Relaxed surfaces of Al3Ru2 (I4/mmm)

Miller indices refer to the conventional cell with roughly a = 3.1 Å, c = 14.3 Å. A slab's termination, or an adsorbate's site, needn't be the most stable one. Unless it was free, the lattice is the bulk crystal's, which may come from another functional.

A (001) slab (Al3Ru2), relaxed in RPBE:
5
Lattice="3.1191 0 0 0 3.1191 0 0 0 20.0238" pbc="T T F"
Al 0 0 7.261
Ru 1.56 1.56 8.451
Al 0 0 10.012
Ru 1.56 1.56 11.573
Al 0 0 12.763

A (001) slab with H added as an adsorbate (Al12HRu8), relaxed in RPBE with the first 12 atoms held:
21
Lattice="6.2382 0 0 0 6.2382 0 0 0 20.0238" pbc="T T F"
Al 0 0 6.011
Al 3.119 0 6.011
Al 0 3.119 6.011
Al 3.119 3.119 6.011
Ru 1.56 1.56 7.201
Ru 4.679 1.56 7.201
Ru 1.56 4.679 7.201
Ru 4.679 4.679 7.201
Al 0 0 8.762
Al 3.119 0 8.762
Al 0 3.119 8.762
Al 3.119 3.119 8.762
Ru 4.679 4.679 10.244
Ru 4.679 1.56 10.347
Ru 1.56 4.679 10.347
Ru 1.56 1.56 10.441
Al 3.174 3.174 11.507
Al 6.183 3.174 11.507
Al 3.174 6.183 11.507
Al 6.183 6.183 11.507
H 1.56 1.56 12.107

A (001) slab with H added as an adsorbate (Al12HRu8), relaxed in RPBE with the first 12 atoms held:
21
Lattice="6.2382 0 0 0 6.2382 0 0 0 20.0238" pbc="T T F"
Al 0 0 6.011
Al 3.119 0 6.011
Al 0 3.119 6.011
Al 3.119 3.119 6.011
Ru 1.56 1.56 7.201
Ru 4.679 1.56 7.201
Ru 1.56 4.679 7.201
Ru 4.679 4.679 7.201
Al 0 0 8.762
Al 3.119 0 8.762
Al 0 3.119 8.762
Al 3.119 3.119 8.762
Ru 1.55 1.55 10.288
Ru 4.688 1.55 10.288
Ru 1.55 4.688 10.288
Ru 4.688 4.688 10.288
Al 3.119 0 11.491
Al 0 3.119 11.491
Al 3.119 3.119 11.469
Al 0 0 11.787
H 0 0 13.404

A (001) slab with CO added as an adsorbate (Al12CORu8), relaxed in RPBE with the first 12 atoms held:
22
Lattice="6.2382 0 0 0 6.2382 0 0 0 20.0238" pbc="T T F"
Al 0 0 6.011
Al 3.119 0 6.011
Al 0 3.119 6.011
Al 3.119 3.119 6.011
Ru 1.56 1.56 7.201
Ru 4.679 1.56 7.201
Ru 1.56 4.679 7.201
Ru 4.679 4.679 7.201
Al 0 0 8.762
Al 3.119 0 8.762
Al 0 3.119 8.762
Al 3.119 3.119 8.762
Ru 1.553 1.553 10.311
Ru 4.685 1.553 10.311
Ru 1.553 4.685 10.311
Ru 4.685 4.685 10.311
Al 3.119 0 11.497
Al 0 3.119 11.497
Al 3.119 3.119 11.484
Al 0 0 11.599
C 6.237 0.001 13.649
O 0 0.001 14.805

A (001) slab with CO added as an adsorbate (Al12CORu8), relaxed in RPBE with the first 12 atoms held:
22
Lattice="6.2382 0 0 0 6.2382 0 0 0 20.0238" pbc="T T F"
Al 0 0 6.011
Al 3.119 0 6.011
Al 0 3.119 6.011
Al 3.119 3.119 6.011
Ru 1.56 1.56 7.201
Ru 4.679 1.56 7.201
Ru 1.56 4.679 7.201
Ru 4.679 4.679 7.201
Al 0 0 8.762
Al 3.119 0 8.762
Al 0 3.119 8.762
Al 3.119 3.119 8.762
Ru 4.678 4.679 10.182
Ru 4.679 1.56 10.328
Ru 1.56 4.679 10.327
Ru 1.56 1.56 10.968
Al 3.254 3.254 11.554
Al 6.104 3.254 11.553
Al 3.254 6.103 11.554
Al 6.104 6.103 11.553
C 1.56 1.56 12.831
O 1.56 1.56 14.016
